Relaxed surfaces of BePd4I (I4/mmm)

Miller indices refer to the conventional cell with roughly a = 3.9 Å, c = 27.4 Å. A slab's termination, or an adsorbate's site, needn't be the most stable one. Unless it was free, the lattice is the bulk crystal's, which may come from another functional.

A (001) slab (2 Be, 2 I and 8 Pd atoms), relaxed in RPBE:
12
Lattice="3.9427 0 0 0 3.9427 0 0 0 25.1342" pbc="T T F"
I 0 0 7.053
Pd 1.971 0 9.04
Pd 0 1.971 9.04
Pd 0 0 11.129
Pd 1.971 1.971 11.161
Be 1.971 0 12.567
Be 0 1.971 12.567
Pd 0 0 14.005
Pd 1.971 1.971 13.973
Pd 1.971 0 16.094
Pd 0 1.971 16.094
I 0 0 18.081

A (001) slab with H added as an adsorbate (4 Be, 1 H, 4 I and 16 Pd atoms), relaxed in RPBE with the first 18 atoms held:
25
Lattice="3.9427 3.9427 0 -3.9427 3.9427 0 0 0 25.1342" pbc="T T F"
I 0 0 5.803
I 0 3.943 5.803
Pd 0 1.971 7.79
Pd -1.971 3.943 7.79
Pd 1.971 3.943 7.79
Pd 0 5.914 7.79
Pd 0 0 9.879
Pd -1.971 1.971 9.911
Pd 1.971 1.971 9.911
Pd 0 3.943 9.879
Be 0 1.971 11.317
Be -1.971 3.943 11.317
Be 1.971 3.943 11.317
Be 0 5.914 11.317
Pd -1.971 1.971 12.723
Pd 1.971 1.971 12.723
Pd 0 0 12.755
Pd 0 3.943 12.755
H -1.971 1.971 14.663
Pd 0.003 1.971 14.869
Pd -1.971 3.946 14.869
Pd 1.971 3.939 14.869
Pd -0.003 5.914 14.869
I 0 0 16.883
I 0 3.943 16.883

A (001) slab with S added as an adsorbate (4 Be, 4 I, 16 Pd and 1 S atoms), relaxed in RPBE with the first 18 atoms held:
25
Lattice="3.9427 3.9427 0 -3.9427 3.9427 0 0 0 25.1342" pbc="T T F"
I 0 0 5.803
I 0 3.943 5.803
Pd 0 1.971 7.79
Pd -1.971 3.943 7.79
Pd 1.971 3.943 7.79
Pd 0 5.914 7.79
Pd 0 0 9.879
Pd -1.971 1.971 9.911
Pd 1.971 1.971 9.911
Pd 0 3.943 9.879
Be 0 1.971 11.317
Be -1.971 3.943 11.317
Be 1.971 3.943 11.317
Be 0 5.914 11.317
Pd -1.971 1.971 12.723
Pd 1.971 1.971 12.723
Pd 0 0 12.755
Pd 0 3.943 12.755
S -1.971 1.971 14.982
Pd 0.191 2.557 15.165
Pd 2.557 3.751 15.165
Pd -2.557 4.134 15.165
Pd -0.191 5.328 15.165
I 0 0 17.549
I 0 3.943 17.549

A (001) slab (4 Be, 4 I and 16 Pd atoms), relaxed in RPBE with the first 18 atoms held:
24
Lattice="3.9427 3.9427 0 -3.9427 3.9427 0 0 0 25.1342" pbc="T T F"
I 0 0 5.803
I 0 3.943 5.803
Pd 0 1.971 7.79
Pd -1.971 3.943 7.79
Pd 1.971 3.943 7.79
Pd 0 5.914 7.79
Pd 0 0 9.879
Pd -1.971 1.971 9.911
Pd 1.971 1.971 9.911
Pd 0 3.943 9.879
Be 0 1.971 11.317
Be -1.971 3.943 11.317
Be 1.971 3.943 11.317
Be 0 5.914 11.317
Pd -1.971 1.971 12.723
Pd 1.971 1.971 12.723
Pd 0 0 12.755
Pd 0 3.943 12.755
Pd 0.001 1.965 14.847
Pd -1.965 3.943 14.847
Pd 1.965 3.942 14.847
Pd -0.001 5.92 14.847
I 0 0 16.825
I 0 3.943 16.825
